Relaxed surfaces of Pd13Al2 (C2/m)

Miller indices refer to the conventional cell with roughly a = 4.7 Å, b = 8.2 Å, c = 11.2 Å, beta = 97.8°. A slab's termination, or an adsorbate's site, needn't be the most stable one. Unless it was free, the lattice is the bulk crystal's, which may come from another functional.

A (001) slab (2 Al and 13 Pd atoms), relaxed in PBEsol:
15
Lattice="4.725 0 0 2.3625 4.113 0 0 0 23.1089" pbc="T T F"
Pd 0.074 0 7.155
Pd 2.405 1.354 7.159
Pd 4.768 2.759 7.159
Al 1.62 0 9.286
Pd 3.99 1.369 9.356
Pd 1.627 2.744 9.356
Pd 3.207 0 11.554
Pd 0.845 1.343 11.554
Pd 3.207 2.77 11.554
Al 0.07 0 13.823
Pd 2.425 1.369 13.752
Pd 4.787 2.744 13.752
Pd 4.009 1.354 15.95
Pd 1.647 2.759 15.95
Pd 1.615 0 15.954

A (13-2) slab (10 Al and 65 Pd atoms), relaxed in PBEsol:
75
Lattice="8.1945 0 0 1.3337 11.7948 0 0 0 23.2556" pbc="T T F"
Pd 6.801 0.744 7.133
Pd 5.46 3.138 7.145
Pd 4.082 5.47 7.146
Pd 2.729 7.861 7.148
Pd 1.354 10.232 7.126
Pd 4.102 10.246 7.121
Pd 1.378 0.784 7.156
Pd 4.1 0.81 7.152
Pd 8.206 3.138 7.153
Pd 1.38 5.469 7.157
Pd 6.828 5.485 7.167
Pd 5.472 7.905 7.157
Pd 8.182 7.897 7.164
Al 2.735 3.193 7.379
Al 6.823 10.207 7.372
Al 6.83 3.971 9.311
Al 2.729 10.994 9.305
Pd 2.725 1.576 9.394
Pd 5.492 1.59 9.415
Pd 8.212 1.596 9.38
Pd 1.351 3.946 9.43
Pd 4.133 3.945 9.417
Pd 2.739 6.284 9.418
Pd 5.483 6.286 9.395
Pd 8.181 6.275 9.407
Pd 1.379 8.696 9.388
Pd 4.086 8.697 9.381
Pd 6.831 8.673 9.41
Pd 5.429 11.038 9.398
Pd 8.212 11.044 9.405
Al 5.503 0.022 11.621
Pd 0.055 0.056 11.606
Pd 2.76 0.054 11.635
Pd 4.129 2.402 11.628
Pd 6.852 2.398 11.592
Pd 5.497 4.75 11.62
Pd 8.203 4.747 11.65
Al 2.754 4.781 11.635
Pd 1.392 7.093 11.622
Pd 4.107 7.091 11.621
Pd 2.746 9.508 11.578
Pd 5.485 9.507 11.634
Pd 8.199 9.506 11.633
Pd 1.405 2.406 11.664
Pd 6.846 7.09 11.677
Pd 4.125 0.858 13.838
Pd 6.906 0.857 13.826
Pd 2.765 3.213 13.84
Pd 2.761 7.925 13.845
Pd 1.41 10.323 13.848
Pd 6.853 10.315 13.838
Al 1.428 0.832 13.945
Pd 5.533 3.228 13.862
Pd 8.24 3.207 13.876
Pd 1.379 5.554 13.851
Pd 4.162 5.561 13.858
Pd 5.505 7.901 13.874
Pd 8.213 7.902 13.867
Pd 4.109 10.312 13.86
Al 6.862 5.604 13.951
Al 5.523 1.61 15.877
Al 2.768 6.391 15.884
Pd 2.798 1.666 16.11
Pd 8.246 1.666 16.103
Pd 4.158 3.993 16.104
Pd 6.879 4.019 16.1
Pd 1.456 4.059 16.123
Pd 5.489 6.352 16.134
Pd 8.238 6.366 16.129
Pd 1.41 8.701 16.092
Pd 4.119 8.693 16.099
Pd 6.862 8.737 16.108
Pd 2.764 11.113 16.089
Pd 5.51 11.129 16.11
Pd 8.212 11.129 16.098

A (201) slab (10 Al and 65 Pd atoms), relaxed in PBEsol:
75
Lattice="8.226 0 0 -4.113 11.761 0 0 0 23.2439" pbc="T T F"
Pd 1.38 3.872 7.148
Pd 6.846 3.871 7.148
Pd 5.467 6.2 7.149
Pd 4.113 8.59 7.138
Pd -2.724 10.947 7.124
Pd 2.726 10.947 7.126
Pd 0.001 1.496 7.17
Pd 2.768 1.535 7.151
Pd 5.46 1.531 7.152
Pd 0.001 6.209 7.168
Pd 2.759 6.199 7.15
Pd -1.358 8.614 7.161
Pd 1.358 8.614 7.161
Al 4.113 3.917 7.358
Al 0 10.92 7.378
Al 0 4.693 9.306
Al 4.113 11.71 9.305
Pd 1.342 2.331 9.391
Pd 4.114 2.307 9.412
Pd 6.883 2.331 9.391
Pd 2.728 4.672 9.414
Pd 5.499 4.672 9.414
Pd -1.354 6.994 9.403
Pd 1.353 6.993 9.403
Pd 4.113 7.01 9.408
Pd -2.754 9.406 9.381
Pd 0 9.379 9.408
Pd 2.754 9.404 9.381
Pd -1.392 11.742 9.404
Pd 1.393 11.741 9.405
Al 4.113 0.734 11.646
Pd 1.353 0.782 11.613
Pd 6.873 0.783 11.613
Pd 0 3.118 11.622
Pd 2.765 3.117 11.622
Pd 5.461 3.119 11.622
Pd -1.353 5.453 11.631
Pd 1.353 5.453 11.631
Al 4.113 5.502 11.598
Pd 2.75 7.796 11.614
Pd 5.474 7.796 11.614
Pd -1.361 10.2 11.629
Pd 1.363 10.2 11.63
Pd 4.113 10.206 11.568
Pd 0 7.79 11.676
Pd 2.727 1.564 13.83
Pd 5.498 1.564 13.83
Pd 4.112 3.929 13.832
Pd 2.72 6.256 13.839
Pd 5.505 6.254 13.84
Pd 4.113 8.617 13.836
Pd -2.759 11.003 13.841
Pd 0 10.987 13.836
Pd 2.76 11.004 13.841
Al 0 1.543 13.938
Pd -1.342 3.904 13.853
Pd 1.343 3.904 13.853
Al 0 6.286 13.938
Pd -1.359 8.591 13.863
Pd 1.359 8.592 13.863
Al 4.113 2.318 15.885
Al 4.113 7.076 15.866
Pd -0.001 0.026 16.076
Pd 2.759 0.036 16.095
Pd 5.467 0.036 16.094
Pd 1.38 2.364 16.095
Pd 6.846 2.364 16.096
Pd -0.001 4.739 16.074
Pd 2.767 4.704 16.092
Pd 5.458 4.7 16.093
Pd -1.389 7.049 16.12
Pd 1.387 7.05 16.118
Pd -2.755 9.383 16.083
Pd 0 9.406 16.106
Pd 2.755 9.382 16.083

A (010) slab (6 Al and 39 Pd atoms), relaxed in PBEsol:
45
Lattice="4.725 0 0 1.5177 11.1025 0 0 0 25.2411" pbc="T T F"
Pd 0 0 7.196
Pd 3.181 2.211 7.195
Pd 1.514 4.331 7.221
Pd 4.729 6.771 7.221
Pd 3.061 8.892 7.195
Pd 2.362 0 8.457
Al 0.769 2.226 8.51
Pd 3.901 4.444 8.476
Pd 2.342 6.658 8.476
Al 5.474 8.877 8.51
Pd 0 0 9.853
Pd 3.125 2.208 9.872
Pd 1.528 4.419 9.881
Pd 4.715 6.684 9.881
Pd 3.118 8.894 9.872
Pd 2.362 0 11.27
Pd 0.765 2.205 11.254
Pd 3.896 4.41 11.264
Pd 2.347 6.693 11.264
Pd 5.478 8.898 11.254
Pd 0 0 12.621
Al 3.122 2.245 12.621
Pd 1.555 4.414 12.621
Pd 4.688 6.689 12.621
Al 3.12 8.858 12.621
Pd 2.362 0 13.972
Pd 0.765 2.205 13.987
Pd 3.896 4.41 13.977
Pd 2.347 6.693 13.977
Pd 5.478 8.898 13.987
Pd 0 0 15.388
Pd 3.125 2.208 15.369
Pd 1.528 4.419 15.36
Pd 4.715 6.684 15.36
Pd 3.118 8.894 15.369
Al 0.769 2.226 16.731
Al 5.474 8.877 16.731
Pd 2.362 0 16.785
Pd 3.901 4.444 16.765
Pd 2.342 6.658 16.765
Pd 0 0 18.046
Pd 3.181 2.211 18.046
Pd 1.514 4.331 18.02
Pd 4.729 6.771 18.02
Pd 3.061 8.892 18.046
